Relaxed surfaces of Co3SnB (Pm-3m)

Miller indices refer to the conventional cell with roughly a = 3.9 Å. A slab's termination, or an adsorbate's site, needn't be the most stable one. Unless it was free, the lattice is the bulk crystal's, which may come from another functional.

A (100) slab (2 B, 6 Co and 2 Sn atoms), relaxed in RPBE with the first 5 atoms held:
10
Lattice="3.8967 0 0 0 3.8967 0 0 0 20.1251" pbc="T T F"
Sn 0 0 5.865
Co 1.948 1.948 5.964
Co 1.948 0 7.838
Co 0 1.948 7.838
B 1.948 1.948 7.838
Sn 0 0 9.788
Co 1.948 1.948 9.779
Co 1.948 0 11.553
Co 0 1.948 11.553
B 1.948 1.948 11.917

A (100) slab with H added as an adsorbate (4 B, 12 Co, 1 H and 4 Sn atoms), relaxed in RPBE with the first 10 atoms held:
21
Lattice="3.8967 3.8967 0 -3.8967 3.8967 0 0 0 20.1251" pbc="T T F"
Sn 0 0 5.865
Sn 0 3.897 5.865
Co -1.948 1.948 5.964
Co 1.948 1.948 5.964
B -1.948 1.948 7.838
Co 0 1.948 7.838
B 1.948 1.948 7.838
Co -1.948 3.897 7.838
Co 1.948 3.897 7.838
Co 0 5.845 7.838
Sn 0 0 9.772
Co -1.947 1.947 9.782
Sn -0.001 3.897 9.792
Co -1.935 5.832 9.779
Co -0.011 1.951 11.542
Co 1.946 3.907 11.542
Co -1.971 3.927 11.574
Co -0.03 5.868 11.574
B 1.93 1.967 11.933
B -1.951 1.951 11.954
H -2.793 2.793 12.647

A (100) slab with H added as an adsorbate (4 B, 12 Co, 1 H and 4 Sn atoms), relaxed in RPBE with the first 10 atoms held:
21
Lattice="3.8967 3.8967 0 -3.8967 3.8967 0 0 0 20.1251" pbc="T T F"
Sn 0 0 5.865
Sn 0 3.897 5.865
Co -1.948 1.948 5.964
Co 1.948 1.948 5.964
B -1.948 1.948 7.838
Co 0 1.948 7.838
B 1.948 1.948 7.838
Co -1.948 3.897 7.838
Co 1.948 3.897 7.838
Co 0 5.845 7.838
Co -1.925 1.948 9.777
Sn -3.888 3.894 9.78
Sn 0.009 3.899 9.78
Co -1.945 5.845 9.787
Co -1.941 3.879 11.535
Co 1.956 3.914 11.535
Co -0.024 5.845 11.545
Co -0.034 1.948 11.56
B 1.93 5.845 11.928
B 1.911 1.948 11.969
H 0.919 1.948 12.884

A (100) slab with H added as an adsorbate (4 B, 12 Co, 1 H and 4 Sn atoms), relaxed in RPBE with the first 10 atoms held:
21
Lattice="3.8967 3.8967 0 -3.8967 3.8967 0 0 0 20.1251" pbc="T T F"
Sn 0 0 5.865
Sn 0 3.897 5.865
Co -1.948 1.948 5.964
Co 1.948 1.948 5.964
B -1.948 1.948 7.838
Co 0 1.948 7.838
B 1.948 1.948 7.838
Co -1.948 3.897 7.838
Co 1.948 3.897 7.838
Co 0 5.845 7.838
Sn 0 0 9.682
Co -1.943 1.954 9.792
Co 1.943 1.954 9.792
Sn 0 3.897 9.855
Co 0 1.852 11.604
Co -2.051 3.9 11.594
Co 2.051 3.9 11.594
Co 0 5.926 11.582
B -1.953 1.953 11.925
B 1.953 1.953 11.925
H 0 0.11 12.142

A (100) slab with H added as an adsorbate (4 B, 12 Co, 1 H and 4 Sn atoms), relaxed in RPBE with the first 10 atoms held:
21
Lattice="3.8967 3.8967 0 -3.8967 3.8967 0 0 0 20.1251" pbc="T T F"
Sn 0 0 5.865
Sn 0 3.897 5.865
Co -1.948 1.948 5.964
Co 1.948 1.948 5.964
B -1.948 1.948 7.838
Co 0 1.948 7.838
B 1.948 1.948 7.838
Co -1.948 3.897 7.838
Co 1.948 3.897 7.838
Co 0 5.845 7.838
Co -1.939 1.948 9.778
Co 1.939 1.948 9.778
Sn 0 3.905 9.786
Sn 0 7.786 9.786
Co 0 5.845 11.548
Co 0 1.948 11.571
Co -1.948 3.897 11.554
Co 1.948 3.897 11.554
B -1.93 1.948 11.936
B 1.93 1.948 11.936
H 0 1.948 13.046

A (100) slab with F added as an adsorbate (12 B, 36 Co, 1 F and 12 Sn atoms, net moment 35.4 μB), relaxed in r2SCAN with the first 32 atoms held:
61
Lattice="7.7136 0 0 0 7.7136 0 0 0 23.922" pbc="T T F"
B 1.928 1.928 5.748
B 5.785 1.928 5.748
B 1.928 5.785 5.748
B 5.785 5.785 5.748
Co 1.928 0 6.068
Co 5.785 0 6.068
Co 0 1.928 6.068
Co 3.857 1.928 6.068
Co 1.928 3.857 6.068
Co 5.785 3.857 6.068
Co 0 5.785 6.068
Co 3.857 5.785 6.068
Sn 0 0 7.833
Sn 3.857 0 7.833
Co 1.928 1.928 7.828
Co 5.785 1.928 7.828
Sn 0 3.857 7.833
Sn 3.857 3.857 7.833
Co 1.928 5.785 7.828
Co 5.785 5.785 7.828
Co 1.928 0 9.747
Co 5.785 0 9.747
Co 0 1.928 9.747
B 1.928 1.928 9.747
Co 3.857 1.928 9.747
B 5.785 1.928 9.747
Co 1.928 3.857 9.747
Co 5.785 3.857 9.747
Co 0 5.785 9.747
B 1.928 5.785 9.747
Co 3.857 5.785 9.747
B 5.785 5.785 9.747
Sn 0.017 0.017 11.693
Co 1.919 1.919 11.688
Co 5.8 1.93 11.674
Sn 7.712 3.834 11.675
Sn 3.861 3.861 11.671
Co 1.93 5.8 11.674
Co 5.796 5.796 11.667
Sn 3.834 7.712 11.675
Co 5.746 0.016 13.51
Co 3.858 1.927 13.548
Co 1.927 3.858 13.548
Co 0.016 5.746 13.51
B 5.796 1.949 13.629
Co 5.783 3.869 13.558
B 1.949 5.796 13.629
Co 3.869 5.783 13.558
B 5.799 5.799 13.634
Co 1.912 0.001 13.719
Co 0.001 1.912 13.719
B 1.921 1.921 13.652
Co 5.618 1.819 15.495
Co 2.182 2.182 15.513
Co 1.819 5.618 15.495
Co 5.882 5.882 15.485
Sn 0.034 0.034 15.596
Sn 7.608 3.824 15.585
Sn 4.007 4.007 15.642
Sn 3.824 7.608 15.585
F 1.223 1.223 16.994

A (100) slab (12 B, 36 Co and 12 Sn atoms, net moment 35.9 μB), relaxed in r2SCAN with the first 32 atoms held:
60
Lattice="7.7136 0 0 0 7.7136 0 0 0 23.922" pbc="T T F"
B 1.928 1.928 5.748
B 5.785 1.928 5.748
B 1.928 5.785 5.748
B 5.785 5.785 5.748
Co 1.928 0 6.068
Co 5.785 0 6.068
Co 0 1.928 6.068
Co 3.857 1.928 6.068
Co 1.928 3.857 6.068
Co 5.785 3.857 6.068
Co 0 5.785 6.068
Co 3.857 5.785 6.068
Sn 0 0 7.833
Sn 3.857 0 7.833
Co 1.928 1.928 7.828
Co 5.785 1.928 7.828
Sn 0 3.857 7.833
Sn 3.857 3.857 7.833
Co 1.928 5.785 7.828
Co 5.785 5.785 7.828
Co 1.928 0 9.747
Co 5.785 0 9.747
Co 0 1.928 9.747
B 1.928 1.928 9.747
Co 3.857 1.928 9.747
B 5.785 1.928 9.747
Co 1.928 3.857 9.747
Co 5.785 3.857 9.747
Co 0 5.785 9.747
B 1.928 5.785 9.747
Co 3.857 5.785 9.747
B 5.785 5.785 9.747
Sn 0.006 0.006 11.706
Co 1.908 1.908 11.673
Co 5.807 1.912 11.673
Sn 7.709 3.849 11.68
Sn 3.862 3.862 11.651
Co 1.912 5.807 11.673
Co 5.807 5.807 11.673
Sn 3.849 7.709 11.68
Co 3.86 1.943 13.522
Co 1.943 3.86 13.522
Co 5.765 3.86 13.547
Co 3.86 5.765 13.547
Co 5.76 0.007 13.605
B 1.925 1.925 13.619
B 5.797 1.934 13.627
Co 0.007 5.76 13.605
B 1.934 5.797 13.627
B 5.793 5.793 13.635
Co 1.935 0.005 13.687
Co 0.005 1.935 13.687
Co 5.628 1.972 15.499
Co 2.111 2.111 15.49
Co 1.972 5.628 15.499
Co 5.757 5.757 15.504
Sn 7.676 3.839 15.596
Sn 3.839 7.676 15.596
Sn 7.708 7.708 15.556
Sn 3.927 3.927 15.665
